Relaxed point defects in SmSrInS3Se (Pnma)

Each is one defect in a periodic cell, named by the atoms that it adds and removes. Nearby atoms may have rearranged, and its site needn't be the most stable one. Unless it was free, the lattice is the bulk crystal's, which may come from another functional.

One S vacancy (In8S23Se8Sm8Sr8, charge +2), relaxed in r2SCAN+rVV10:
55
Lattice="0 8.413 -6.6759 0 8.413 6.6759 14.5842 0 0" pbc="T T T"
S 9.613 8.566 -4.965
Se 6.15 10.508 -4.981
S 6.133 6.296 -4.852
In 0.882 11.195 -3.647
Sm 7.396 4.233 -3.359
Sr 3.591 6.112 -3.41
Sm 7.301 8.416 -3.377
Sr 11.054 10.476 -3.125
In 13.267 6.367 -2.733
S 4.976 8.225 -1.789
S 8.397 10.512 -1.839
S 4.952 12.798 -1.781
S 5.129 4.407 -1.693
Se 1.117 6.377 -1.696
Se 8.485 6.37 -1.728
S 12.309 4.366 -1.641
S 12.367 12.673 -1.568
Se 1.085 14.758 -1.607
S 1.237 1.996 -1.46
S 12.263 8.26 -1.545
S 1.179 10.545 -1.403
In 6.132 6.401 -0.583
In 6.025 14.681 -0.609
Sr 3.997 2.191 -0.354
Sm 0.037 4.202 -0.162
Sr 3.914 10.513 -0.218
Sm 14.542 8.395 0.056
Sr 10.758 6.278 0.245
Sm 0.018 12.661 0.155
Sr 10.706 14.65 0.218
In 8.564 2.096 0.603
In 8.534 10.458 0.585
S 13.496 6.201 1.487
S 2.329 8.56 1.535
S 13.456 14.855 1.5
Se 13.481 2.085 1.615
S 2.351 3.967 1.572
S 9.58 8.555 1.747
Se 6.174 10.546 1.748
Se 13.512 10.509 1.724
S 2.349 12.419 1.653
S 9.628 12.394 1.693
S 9.602 4.014 1.757
S 6.139 6.335 1.836
In 1.344 10.447 2.751
Sr 3.483 6.341 3.125
Sm 7.282 4.209 3.323
Sm 7.291 8.424 3.363
Sr 11.063 10.53 3.494
In 13.286 6.17 3.9
S 12.104 8.119 4.918
S 8.448 10.529 4.852
Se 8.406 6.298 4.967
S 4.957 8.216 4.964
Sm 14.233 8.438 6.399

One S vacancy (In8S23Se8Sm8Sr8, charge -2), loosely relaxed in r2SCAN+rVV10:
55
Lattice="0 8.413 -6.6759 0 8.413 6.6759 14.5842 0 0" pbc="T T T"
Se 13.535 10.475 -5.024
S 6.162 6.35 -4.867
S 9.579 8.593 -4.884
In 1.687 9.855 -4.107
Sr 3.428 6.327 -3.74
Sm 7.187 8.452 -3.27
Sm 7.222 4.294 -3.237
Sr 11.171 10.478 -3.138
In 13.385 6.261 -2.71
S 4.665 8.562 -2.321
S 4.751 4.28 -2.175
S 8.516 10.507 -1.788
S 5.057 12.77 -1.689
S 12.339 4.359 -1.555
Se 1.185 6.274 -1.617
S 12.297 8.194 -1.6
S 1.119 10.467 -1.599
S 12.27 12.802 -1.561
Se 8.525 14.79 -1.575
S 1.19 2.073 -1.462
Se 7.901 6.4 -1.431
In 6.084 14.731 -0.613
In 5.092 6.454 -0.452
Sr 3.967 2.302 -0.326
Sr 3.84 10.449 -0.28
Sm 0.078 12.561 -0.123
Sm 0.049 8.436 -0.038
Sr 10.597 6.321 0.088
Sm 0.086 4.182 0.167
Sr 10.789 14.699 0.362
In 8.563 10.485 0.65
In 8.63 2.165 0.652
S 13.367 6.33 1.484
S 2.315 12.409 1.515
S 13.569 14.716 1.512
S 2.324 8.555 1.618
Se 13.515 10.535 1.642
Se 6.243 2.242 1.682
S 2.358 3.862 1.655
Se 6.191 10.502 1.717
S 9.748 4.055 1.807
S 9.682 8.6 1.807
S 9.571 12.457 1.793
S 6.378 6.34 2.096
In 1.327 10.506 2.754
Sr 3.622 6.218 3.04
Sm 7.414 4.288 3.403
Sm 7.33 8.421 3.412
Sr 11.119 10.581 3.535
In 13.318 6.267 3.91
S 8.489 10.606 4.893
Se 1.145 6.388 5.013
S 4.962 8.25 5.008
S 12.205 8.199 5.048
Sm 14.38 8.468 6.578

One S vacancy (In8S23Se8Sm8Sr8, charge +1, atomic moments summing to 0.5 μB), relaxed in r2SCAN+rVV10:
55
Lattice="0 8.413 -6.6759 0 8.413 6.6759 14.5842 0 0" pbc="T T T"
Se 6.155 10.499 -4.97
S 9.615 8.577 -4.945
S 6.135 6.311 -4.845
In 1.332 10.387 -3.958
Sr 3.545 6.176 -3.452
Sm 7.317 8.414 -3.351
Sr 11.113 10.507 -3.124
In 13.275 6.343 -2.725
S 4.985 8.233 -1.774
S 8.432 10.518 -1.835
S 4.968 12.778 -1.753
S 5.079 4.412 -1.73
Se 8.464 6.34 -1.703
Se 1.121 6.387 -1.685
S 12.32 4.368 -1.593
S 12.248 8.251 -1.557
S 12.31 12.752 -1.554
Se 1.11 14.855 -1.56
S 1.192 2.052 -1.456
S 1.135 10.582 -1.495
In 6.095 6.373 -0.581
In 6.012 14.69 -0.604
Sr 3.938 2.204 -0.325
Sr 3.825 10.5 -0.219
Sm 0.069 4.25 -0.024
Sm 14.579 8.474 -0.009
Sm 0.037 12.673 0.046
Sr 10.717 14.667 0.218
Sr 10.783 6.294 0.253
In 8.562 2.096 0.607
In 8.529 10.463 0.593
S 13.497 6.312 1.507
S 13.446 14.825 1.508
Se 13.495 2.154 1.633
S 2.368 3.935 1.567
S 2.309 8.57 1.588
S 2.336 12.432 1.638
Se 6.153 10.546 1.723
Se 13.495 10.559 1.677
S 9.606 12.408 1.703
S 9.587 4.024 1.756
S 6.112 6.321 1.843
S 9.561 8.562 1.764
In 1.301 10.482 2.763
Sr 3.429 6.272 3.129
Sm 7.28 4.208 3.336
Sm 7.364 12.64 3.316
Sm 7.254 8.426 3.36
Sr 11.083 10.551 3.509
In 13.341 6.208 3.921
S 12.112 8.15 4.939
S 8.433 10.526 4.851
Se 8.394 6.314 4.97
S 4.933 8.208 4.961
Sm 14.217 8.499 6.484

One Se vacancy (In8S24Se7Sm8Sr8, charge +2), relaxed in r2SCAN+rVV10:
55
Lattice="0 8.413 -6.6759 0 8.413 6.6759 14.5842 0 0" pbc="T T T"
Sm 14.561 8.416 -6.664
S 2.337 8.61 -5.111
S 9.522 8.601 -4.938
S 6.142 6.415 -4.823
In 1.261 10.516 -3.961
Sr 3.417 6.313 -3.56
Sm 7.422 8.244 -3.13
Sm 7.425 12.794 -3.13
Sr 11.191 10.518 -3.036
In 13.288 6.259 -2.719
S 8.425 10.519 -1.878
S 5.056 8.248 -1.754
S 5.061 12.789 -1.751
S 4.971 4.359 -1.74
S 12.218 4.349 -1.552
Se 8.424 6.172 -1.638
Se 1.102 6.275 -1.636
S 12.261 8.205 -1.589
S 12.257 12.83 -1.586
Se 1.101 14.755 -1.637
S 1.085 2.103 -1.537
S 1.128 10.516 -1.538
In 5.979 6.267 -0.579
In 5.98 14.773 -0.58
Sr 3.703 2.104 -0.293
Sr 3.771 10.518 -0.248
Sm 14.559 4.203 0.014
Sm 0.016 8.405 -0.016
Sm 0.014 12.627 -0.016
Sr 10.816 6.347 0.248
Sr 10.817 14.693 0.249
In 9.163 2.107 0.368
In 8.527 10.519 0.578
S 13.456 6.323 1.528
S 13.457 14.712 1.528
Se 13.433 2.102 1.641
S 2.335 4.01 1.565
S 2.327 8.591 1.57
Se 13.467 10.516 1.588
S 2.326 12.443 1.568
S 9.527 4.024 1.738
S 9.537 8.584 1.709
Se 6.12 10.519 1.656
S 9.533 12.456 1.707
S 6.143 6.209 1.853
In 1.269 10.517 2.704
Sr 3.418 6.304 3.116
Sm 7.221 8.426 3.256
Sm 7.22 12.613 3.256
Sr 11.134 10.52 3.456
In 13.287 6.361 3.956
S 8.406 10.52 4.802
S 4.97 8.265 4.932
Se 8.425 6.456 5.037
S 12.22 8.274 5.121

One Se vacancy (In8S24Se7Sm8Sr8, charge -2), relaxed in r2SCAN+rVV10:
55
Lattice="0 8.413 -6.6759 0 8.413 6.6759 14.5842 0 0" pbc="T T T"
Sm 0.058 8.414 -6.601
S 9.439 8.623 -5.125
S 2.39 8.617 -5.035
Se 13.482 10.518 -4.946
In 1.302 10.519 -3.873
Sr 3.444 6.231 -3.539
Sm 7.259 8.336 -3.506
Sr 10.783 10.517 -3.194
In 13.278 6.299 -2.677
S 8.001 10.518 -2.248
S 4.867 8.255 -1.904
S 4.873 12.78 -1.902
S 5.023 4.369 -1.754
Se 8.388 6.401 -1.763
Se 1.113 6.341 -1.581
S 12.247 8.264 -1.599
S 12.245 12.771 -1.598
Se 1.113 14.694 -1.582
S 12.349 4.374 -1.459
S 1.291 2.104 -1.437
S 1.214 10.517 -1.439
In 6 6.397 -0.713
In 6.003 14.641 -0.713
Sr 4.025 2.103 -0.123
Sr 4.003 10.516 -0.146
Sm 14.523 8.444 0.029
Sm 14.523 12.592 0.027
Sm 0.06 4.207 0.076
Sr 10.691 6.323 0.284
In 9.469 10.528 0.348
Sr 10.689 14.713 0.285
In 7.791 2.103 0.696
Se 6.66 10.519 1.351
S 9.439 3.997 1.55
S 2.393 4.007 1.64
S 13.46 6.313 1.558
S 2.287 8.615 1.588
S 2.289 12.42 1.585
S 13.46 14.723 1.559
S 6.035 6.408 1.725
Se 13.431 10.52 1.747
S 6.034 14.627 1.724
S 9.839 8.413 2.114
S 9.839 12.629 2.125
In 1.263 10.519 2.786
Sr 3.447 6.39 3.138
Sm 7.261 4.286 3.166
Sm 7.39 8.497 3.21
Sm 7.388 12.54 3.215
Sr 11.038 10.517 3.799
In 13.278 6.322 3.998
Se 8.391 6.22 4.91
S 5.026 8.255 4.919
S 8.296 10.517 4.865
S 12.349 8.248 5.215

One Se vacancy (In8S24Se7Sm8Sr8, charge +1, atomic moments summing to 0.6 μB), relaxed in r2SCAN+rVV10:
55
Lattice="0 8.413 -6.6759 0 8.413 6.6759 14.5842 0 0" pbc="T T T"
S 2.305 8.618 -5.105
S 9.596 8.607 -4.894
S 6.134 6.356 -4.843
In 1.224 10.519 -3.951
Sr 3.429 6.324 -3.562
Sm 7.473 8.24 -3.248
Sr 11.138 10.518 -3.005
In 13.257 6.286 -2.703
S 8.374 10.518 -1.886
S 5.071 8.281 -1.822
S 5.075 12.756 -1.818
S 4.928 4.41 -1.717
Se 8.432 6.202 -1.656
S 12.205 4.349 -1.564
Se 1.087 6.289 -1.637
Se 1.089 14.744 -1.635
S 1.107 2.103 -1.525
S 12.237 8.21 -1.544
S 1.088 10.517 -1.525
S 12.237 12.825 -1.543
In 5.994 6.328 -0.599
In 5.996 14.711 -0.599
Sr 3.736 2.105 -0.278
Sr 3.772 10.518 -0.29
Sm 14.546 0.001 0
Sm 14.544 4.207 -0.001
Sm 14.57 8.401 0.007
Sm 14.57 12.633 0.007
In 9.953 2.102 0.171
Sr 10.776 6.315 0.3
Sr 10.777 14.722 0.298
In 8.451 10.518 0.564
S 13.451 6.307 1.542
S 13.452 14.729 1.542
Se 13.404 2.105 1.637
S 2.305 4.006 1.568
S 2.315 8.592 1.566
Se 13.451 10.517 1.636
S 2.315 12.442 1.564
S 9.493 8.589 1.69
Se 6.062 10.52 1.672
S 9.492 12.45 1.688
S 9.593 4.013 1.779
S 6.135 6.267 1.833
In 1.273 10.517 2.711
Sr 3.43 6.296 3.115
Sm 7.226 8.488 3.339
Sm 7.228 12.55 3.34
Sm 7.474 4.384 3.428
Sr 11.018 10.519 3.468
In 13.26 6.336 3.973
S 8.281 10.518 4.88
Se 8.434 6.425 5.017
S 4.926 8.213 4.956
S 12.208 8.274 5.11

One Sr vacancy (In8S24Se8Sm8Sr7, charge -2), relaxed in r2SCAN+rVV10:
55
Lattice="0 8.413 -6.6759 0 8.413 6.6759 14.5842 0 0" pbc="T T T"
S 2.289 8.592 -5.073
Se 6.194 10.518 -4.993
S 6.17 6.337 -4.896
S 9.618 8.593 -4.939
In 1.281 10.519 -3.876
Sr 3.516 6.349 -3.521
Sm 7.266 8.41 -3.297
Sm 7.265 12.625 -3.297
Sr 11.14 10.519 -3.12
In 13.326 6.311 -2.739
S 5.005 4.349 -1.75
Se 8.454 6.236 -1.777
S 8.488 10.519 -1.841
S 5.029 8.244 -1.746
S 5.03 12.79 -1.744
S 12.277 4.371 -1.603
Se 1.127 6.304 -1.632
S 12.289 8.23 -1.588
S 12.287 12.808 -1.586
Se 1.126 14.729 -1.632
S 1.123 2.105 -1.499
S 1.199 10.519 -1.47
In 6.054 6.324 -0.663
In 6.053 14.713 -0.664
Sr 3.806 2.104 -0.202
Sm 14.58 -0.001 0
Sm 14.58 4.211 0.002
Sm 0.087 8.448 0.013
Sm 0.084 12.589 0.014
Sr 10.751 6.314 0.191
Sr 10.75 14.725 0.191
In 8.583 2.105 0.587
In 8.486 10.518 0.598
S 13.401 6.305 1.502
S 13.4 14.734 1.502
Se 13.472 2.106 1.641
S 2.291 4.031 1.6
Se 6.077 10.518 1.579
Se 13.436 10.518 1.607
S 9.615 4.031 1.735
S 2.187 8.472 1.747
S 9.594 8.595 1.714
S 9.59 12.442 1.713
S 2.185 12.563 1.746
S 6.169 6.285 1.78
In 1.298 10.518 2.708
Sr 3.516 6.272 3.159
Sm 7.23 8.469 3.239
Sm 7.229 12.568 3.24
Sr 11.104 10.52 3.517
In 13.326 6.311 3.936
S 8.43 10.519 4.82
Se 8.453 6.387 4.898
S 5.004 8.274 4.923
S 12.277 8.252 5.07

One Sr vacancy (In8S24Se8Sm8Sr7, charge -1, atomic moments summing to 0.6 μB), relaxed in r2SCAN+rVV10:
55
Lattice="0 8.413 -6.6759 0 8.413 6.6759 14.5842 0 0" pbc="T T T"
Sm 14.58 8.417 -6.653
S 2.304 8.594 -5.07
Se 6.19 10.517 -4.976
S 6.164 6.355 -4.886
S 9.618 8.599 -4.945
In 1.311 10.52 -3.87
Sr 3.521 6.375 -3.506
Sm 7.299 8.415 -3.306
Sm 7.3 12.621 -3.308
Sr 11.139 10.519 -3.13
In 13.314 6.29 -2.745
S 4.99 4.354 -1.768
Se 8.45 6.232 -1.773
S 8.496 10.519 -1.842
S 5.044 8.248 -1.718
S 5.046 12.785 -1.716
S 12.283 4.361 -1.589
Se 1.124 6.288 -1.641
S 12.278 8.221 -1.606
S 12.275 12.817 -1.605
Se 1.123 14.748 -1.639
S 1.134 2.104 -1.495
S 1.222 10.518 -1.451
In 6.058 6.297 -0.655
In 6.057 14.739 -0.655
Sr 3.823 2.103 -0.204
Sm 14.581 4.207 0.023
Sm 0.038 8.449 -0.039
Sm 0.035 12.587 -0.039
Sr 10.749 6.315 0.196
Sr 10.747 14.724 0.195
In 8.566 2.104 0.578
In 8.498 10.518 0.595
S 13.418 6.323 1.497
S 13.415 14.715 1.497
S 2.307 4.03 1.603
Se 6.072 10.519 1.553
Se 13.443 10.518 1.61
Se 13.492 2.107 1.671
S 9.617 4.025 1.728
S 2.177 8.469 1.742
S 9.59 8.593 1.717
S 9.589 12.444 1.714
S 2.172 12.568 1.744
S 6.162 6.266 1.791
In 1.275 10.517 2.728
Sr 3.519 6.247 3.173
Sm 7.227 8.468 3.231
Sm 7.228 12.569 3.233
Sr 11.09 10.519 3.527
In 13.316 6.332 3.931
S 8.409 10.518 4.813
Se 8.448 6.393 4.902
S 4.988 8.268 4.906
S 12.284 8.262 5.084

One Sm vacancy (In8S24Se8Sm7Sr8, charge -3), relaxed in r2SCAN+rVV10:
55
Lattice="0 8.413 -6.6759 0 8.413 6.6759 14.5842 0 0" pbc="T T T"
Se 13.506 10.284 -5.112
S 9.592 8.592 -4.903
S 6.107 6.289 -4.837
S 2.817 8.69 -4.766
In 1.239 10.343 -4.009
Sr 3.411 6.245 -3.464
Sm 7.256 8.416 -3.365
Sm 7.292 4.206 -3.339
Sr 11.276 10.542 -3.146
In 13.264 6.235 -2.714
S 8.465 10.513 -1.874
S 4.972 12.769 -1.766
S 5.054 4.342 -1.679
Se 8.476 6.314 -1.724
S 5.056 8.189 -1.672
S 1.189 2.189 -1.591
Se 1.064 6.26 -1.582
S 12.246 8.21 -1.559
S 12.317 12.821 -1.598
Se 8.373 14.698 -1.646
S 12.18 4.36 -1.489
S 1.09 10.532 -1.526
In 6.112 6.272 -0.564
In 5.965 14.708 -0.604
Sr 3.754 10.483 -0.291
Sr 3.707 2.042 -0.19
Sm 0.047 12.791 -0.051
Sm 0 8.415 0.002
Sm 14.541 4.03 0.057
Sr 10.876 14.786 0.193
Sr 10.828 6.341 0.293
In 8.621 2.114 0.601
In 8.472 10.552 0.562
S 13.494 6.293 1.523
S 2.408 12.465 1.491
Se 6.214 2.127 1.647
S 2.271 4.006 1.601
S 2.339 8.613 1.563
Se 13.516 10.565 1.586
S 13.396 14.637 1.588
S 9.526 8.637 1.673
Se 6.109 10.509 1.725
S 9.53 12.481 1.678
S 9.611 4.053 1.767
S 6.118 6.311 1.871
In 1.317 10.59 2.711
Sr 3.309 6.283 3.149
Sm 7.292 4.207 3.339
Sm 7.326 8.406 3.366
Sr 11.172 10.58 3.465
In 13.344 6.481 4.007
S 11.768 8.135 4.767
S 8.477 10.536 4.834
S 4.991 8.233 4.906
Se 1.074 6.541 5.115

One Sm vacancy (In8S24Se8Sm7Sr8, charge -2, atomic moments summing to 0.6 μB), relaxed in r2SCAN+rVV10:
55
Lattice="0 8.413 -6.6759 0 8.413 6.6759 14.5842 0 0" pbc="T T T"
Se 13.508 10.251 -5.14
S 9.604 8.588 -4.917
S 6.111 6.293 -4.831
S 2.725 8.648 -4.838
In 1.235 10.36 -3.99
Sr 3.431 6.225 -3.457
Sm 7.275 8.419 -3.367
Sm 7.294 12.613 -3.34
Sr 11.237 10.521 -3.146
In 13.264 6.249 -2.715
S 8.469 10.511 -1.858
S 4.973 12.782 -1.767
S 5.055 4.351 -1.68
Se 8.463 6.314 -1.722
S 5.043 8.205 -1.702
Se 8.379 14.707 -1.661
S 1.188 2.151 -1.574
Se 1.071 6.262 -1.596
S 12.251 8.217 -1.561
S 12.335 12.821 -1.622
S 12.193 4.358 -1.507
S 1.09 10.544 -1.521
In 6.099 6.294 -0.568
In 5.973 14.714 -0.595
Sr 3.771 10.491 -0.282
Sr 3.74 2.069 -0.205
Sm 14.555 4.043 0.01
Sm 14.582 8.41 -0.001
Sm 0.028 12.785 -0.009
Sr 10.846 14.758 0.2
Sr 10.814 6.334 0.278
In 8.609 2.111 0.605
In 8.483 10.533 0.576
S 13.491 6.281 1.527
S 2.391 12.463 1.504
S 2.246 4.003 1.621
S 2.329 8.61 1.559
Se 13.515 10.561 1.597
S 13.395 14.677 1.578
Se 6.196 2.118 1.656
S 9.545 8.618 1.7
Se 6.113 10.51 1.719
S 9.538 12.475 1.68
S 9.616 4.046 1.765
S 6.119 6.313 1.867
In 1.321 10.576 2.72
Sr 3.346 6.303 3.145
Sm 7.294 12.614 3.336
Sm 7.311 8.415 3.363
Sr 11.151 10.593 3.46
In 13.349 6.464 3.994
S 11.857 8.176 4.837
S 8.476 10.532 4.841
S 4.985 8.234 4.916
Se 1.076 6.578 5.143

One In vacancy (In7S24Se8Sm8Sr8, charge -3), relaxed in r2SCAN+rVV10:
55
Lattice="0 8.413 -6.6759 0 8.413 6.6759 14.5842 0 0" pbc="T T T"
Sm 0.111 8.452 -6.473
S 2.478 8.352 -5.33
S 9.564 8.57 -4.914
Se 6.18 10.516 -4.948
S 6.159 6.319 -4.838
Sr 3.394 6.361 -3.577
Sm 7.283 8.412 -3.3
Sm 7.282 12.622 -3.3
Sr 11.238 10.52 -3.181
In 13.307 6.307 -2.725
S 5.01 4.319 -1.791
S 8.495 10.518 -1.831
Se 8.394 6.292 -1.673
S 4.999 8.224 -1.699
S 5.001 12.809 -1.697
S 12.282 4.401 -1.559
Se 1.081 6.292 -1.64
S 12.207 8.23 -1.577
S 12.209 12.808 -1.577
Se 1.083 14.743 -1.639
S 1.115 2.105 -1.511
S 1.057 10.518 -1.5
In 5.962 6.237 -0.598
In 5.96 14.799 -0.597
Sr 3.661 10.516 -0.265
Sr 3.697 2.105 -0.084
Sm 0.038 8.498 -0.095
Sm 0.04 12.537 -0.095
Sm 0.109 4.172 0.203
Sr 10.812 6.286 0.21
Sr 10.813 14.751 0.208
In 8.568 2.103 0.624
In 8.605 10.516 0.608
S 2.476 4.269 1.346
Se 13.35 2.105 1.505
S 13.421 6.37 1.521
S 13.422 14.669 1.522
S 2.305 8.59 1.617
Se 6.176 10.517 1.644
S 2.307 12.444 1.615
Se 13.429 10.519 1.652
S 9.561 4.053 1.76
S 6.16 6.301 1.837
S 9.623 8.59 1.763
S 9.621 12.445 1.759
In 1.243 10.518 2.749
Sr 3.395 6.258 3.099
Sm 7.288 8.419 3.321
Sm 7.288 12.616 3.321
Sr 11.19 10.52 3.647
In 13.31 6.318 3.951
S 5.007 8.302 4.883
S 8.449 10.518 4.858
Se 8.392 6.33 5.003
S 12.285 8.224 5.114

One interstitial S atom (In8S25Se8Sm8Sr8, charge -2), relaxed in r2SCAN+rVV10:
57
Lattice="0 8.413 -6.6759 0 8.413 6.6759 14.5842 0 0" pbc="T T T"
S 2.347 8.537 -5.155
S 9.558 8.438 -4.864
S 6.057 6.283 -4.835
Se 13.917 10.522 -4.481
In 1.755 10.519 -3.819
Sr 3.366 6.357 -3.482
Sm 7.189 8.475 -3.42
Sm 7.299 4.229 -3.305
Sr 11.175 10.519 -3.335
In 13.311 6.573 -2.773
S 8.443 10.516 -1.869
S 4.959 4.402 -1.761
S 12.092 4.695 -1.838
Se 8.35 6.385 -1.708
S 4.929 8.281 -1.718
S 4.93 12.751 -1.715
Se 8.351 14.646 -1.708
Se 1.016 6.16 -1.55
S 12.323 8.447 -1.504
S 12.32 12.59 -1.502
S 1.028 2.104 -1.439
S 1.327 10.517 -1.357
In 5.97 6.327 -0.598
In 5.97 14.706 -0.598
Sr 3.793 2.102 -0.199
Sm 14.073 0.216 0.01
S 11.853 2.102 -0.007
Sm 14.074 3.993 0.008
Sm 0.076 8.378 0.031
Sr 3.861 10.515 -0.034
Sm 0.076 12.657 0.03
Sr 10.721 6.428 0.176
Sr 10.721 14.609 0.177
In 9.207 2.102 0.48
In 8.59 10.516 0.572
Se 6.361 2.102 1.492
S 2.354 4.084 1.518
S 13.385 6.263 1.472
S 13.384 14.773 1.473
Se 13.432 10.519 1.626
S 2.296 8.597 1.724
Se 6.221 10.515 1.744
S 2.299 12.437 1.72
S 9.555 4.183 1.808
S 6.057 6.334 1.84
S 9.591 8.61 1.771
S 9.59 12.423 1.768
In 1.166 10.519 2.813
Sr 3.366 6.261 3.194
Sm 7.188 4.142 3.257
Sm 7.299 8.389 3.372
Sr 11.147 10.517 3.711
In 13.312 6.049 3.902
S 12.094 7.926 4.836
S 8.368 10.516 4.843
S 4.957 8.217 4.913
Se 1.016 6.462 5.127

One interstitial S atom (In8S25Se8Sm8Sr8, charge -1, atomic moments summing to 0.6 μB), relaxed in r2SCAN+rVV10:
57
Lattice="0 8.413 -6.6759 0 8.413 6.6759 14.5842 0 0" pbc="T T T"
S 2.335 8.538 -5.18
S 9.489 8.517 -4.929
S 6.079 6.295 -4.824
Se 13.84 10.521 -4.464
In 1.786 10.517 -3.854
Sr 3.385 6.329 -3.51
Sm 7.308 4.224 -3.322
Sm 7.206 8.43 -3.332
Sr 11.09 10.518 -3.3
Sm 7.21 12.608 -3.331
In 13.314 6.509 -2.781
S 4.981 4.388 -1.76
S 12.158 4.62 -1.785
S 8.434 10.518 -1.841
Se 8.357 6.355 -1.679
S 4.914 8.256 -1.712
S 4.919 12.777 -1.709
Se 8.358 14.684 -1.678
Se 1.046 6.195 -1.583
S 1.087 2.102 -1.497
S 12.293 8.392 -1.548
S 12.288 12.642 -1.543
S 1.287 10.516 -1.435
In 5.963 6.315 -0.582
In 5.964 14.721 -0.582
Sr 3.772 2.104 -0.285
Sr 3.844 10.516 -0.069
Sm 14.249 0.178 0.02
Sm 14.247 4.026 0.019
Sm 0.044 8.377 0.001
Sm 0.043 12.655 0.001
S 12.225 2.097 0.143
Sr 10.742 6.381 0.181
Sr 10.741 14.657 0.182
In 8.59 2.105 0.609
In 8.61 10.517 0.601
S 2.336 4.082 1.493
S 13.398 6.268 1.465
S 13.398 14.765 1.466
Se 13.427 10.515 1.594
Se 6.135 2.107 1.667
S 9.49 4.106 1.745
S 2.288 8.588 1.664
Se 6.219 10.517 1.73
S 2.288 12.441 1.663
S 9.616 8.605 1.784
S 9.617 12.429 1.781
S 6.079 6.326 1.852
In 1.177 10.514 2.756
Sr 3.385 6.287 3.167
Sm 7.305 8.399 3.355
Sr 11.183 10.517 3.688
In 13.314 6.108 3.895
S 12.161 7.999 4.888
S 4.975 8.233 4.913
S 8.429 10.519 4.857
Se 1.046 6.422 5.093

One interstitial Se atom (In8S24Se9Sm8Sr8, charge -2), relaxed in r2SCAN+rVV10:
57
Lattice="0 8.413 -6.6759 0 8.413 6.6759 14.5842 0 0" pbc="T T T"
S 2.371 8.536 -5.166
S 9.497 8.427 -4.853
S 6.051 6.291 -4.834
Se 13.962 10.521 -4.47
In 1.796 10.519 -3.815
Sr 3.372 6.35 -3.491
Sm 7.172 8.464 -3.382
Sr 11.175 10.52 -3.359
Sm 7.296 4.234 -3.317
In 13.328 6.565 -2.779
S 8.446 10.517 -1.869
S 4.957 4.396 -1.769
S 12.147 4.671 -1.844
Se 8.348 6.376 -1.695
S 4.91 8.268 -1.699
S 4.913 12.764 -1.696
Se 8.349 14.66 -1.695
Se 1.043 6.182 -1.555
Se 1.043 14.851 -1.555
S 1.048 2.103 -1.451
S 12.318 8.435 -1.519
S 12.315 12.599 -1.515
S 1.334 10.517 -1.359
In 5.964 6.312 -0.593
In 5.966 14.722 -0.593
Sr 3.794 2.102 -0.227
Sm 14.148 0.192 0.024
Sm 14.149 4.016 0.023
Sm 0.069 8.385 0.021
Sr 3.855 10.515 -0.025
Sm 0.069 12.649 0.021
Se 11.809 2.101 0.055
Sr 10.736 6.386 0.168
Sr 10.736 14.651 0.169
In 9.026 2.103 0.525
In 8.601 10.516 0.568
Se 6.317 2.104 1.525
S 2.374 4.085 1.505
S 13.396 6.269 1.467
S 13.396 14.766 1.467
Se 13.426 10.518 1.62
S 2.291 8.594 1.718
Se 6.228 10.515 1.733
S 2.293 12.439 1.715
S 9.496 4.195 1.819
S 6.052 6.327 1.842
S 9.592 8.599 1.757
S 9.592 12.434 1.754
In 1.162 10.517 2.802
Sr 3.373 6.267 3.185
Sm 7.174 4.156 3.296
Sm 7.295 8.386 3.36
Sr 11.125 10.516 3.686
In 13.33 6.053 3.897
S 12.151 7.948 4.83
S 8.336 10.518 4.829
S 4.954 8.223 4.905

One interstitial Se atom (In8S24Se9Sm8Sr8, charge -1, atomic moments summing to 0.6 μB), relaxed in r2SCAN+rVV10:
57
Lattice="0 8.413 -6.6759 0 8.413 6.6759 14.5842 0 0" pbc="T T T"
S 2.363 8.537 -5.184
S 9.456 8.5 -4.909
S 6.074 6.289 -4.818
Se 13.883 10.526 -4.438
In 1.83 10.518 -3.852
Sr 3.387 6.316 -3.511
Sm 7.322 4.228 -3.316
Sm 7.177 8.441 -3.334
Sr 11.086 10.517 -3.289
Sm 7.183 12.598 -3.334
In 13.322 6.499 -2.783
S 4.989 4.39 -1.763
S 12.184 4.599 -1.796
S 8.413 10.519 -1.842
Se 8.351 6.373 -1.679
S 4.896 8.25 -1.704
S 4.903 12.783 -1.701
Se 8.352 14.669 -1.679
Se 1.059 6.191 -1.584
S 12.293 8.38 -1.553
S 1.075 2.101 -1.49
S 12.288 12.654 -1.548
S 1.306 10.515 -1.435
In 5.961 6.315 -0.575
In 5.962 14.723 -0.575
Sr 3.777 2.104 -0.308
Sr 3.85 10.516 -0.054
Sm 14.282 0.16 0.041
Sm 14.278 4.043 0.037
Sm 0.051 8.375 -0.015
Sm 0.048 12.653 -0.015
Se 12.101 2.09 0.205
Sr 10.747 6.357 0.172
Sr 10.749 14.686 0.173
In 8.601 2.105 0.619
In 8.583 10.519 0.596
S 2.364 4.083 1.488
S 13.404 6.276 1.462
S 13.406 14.754 1.464
Se 6.125 2.107 1.648
Se 13.429 10.514 1.571
S 2.279 8.591 1.669
S 2.279 12.437 1.668
S 9.46 4.123 1.763
S 9.608 8.6 1.758
Se 6.21 10.52 1.753
S 9.609 12.437 1.756
S 6.075 6.333 1.857
In 1.164 10.514 2.761
Sr 3.388 6.298 3.166
Sm 7.319 8.397 3.359
Sr 11.169 10.516 3.627
In 13.325 6.115 3.891
S 12.192 8.019 4.875
S 4.984 8.231 4.91
S 8.437 10.519 4.861
Se 1.06 6.423 5.093
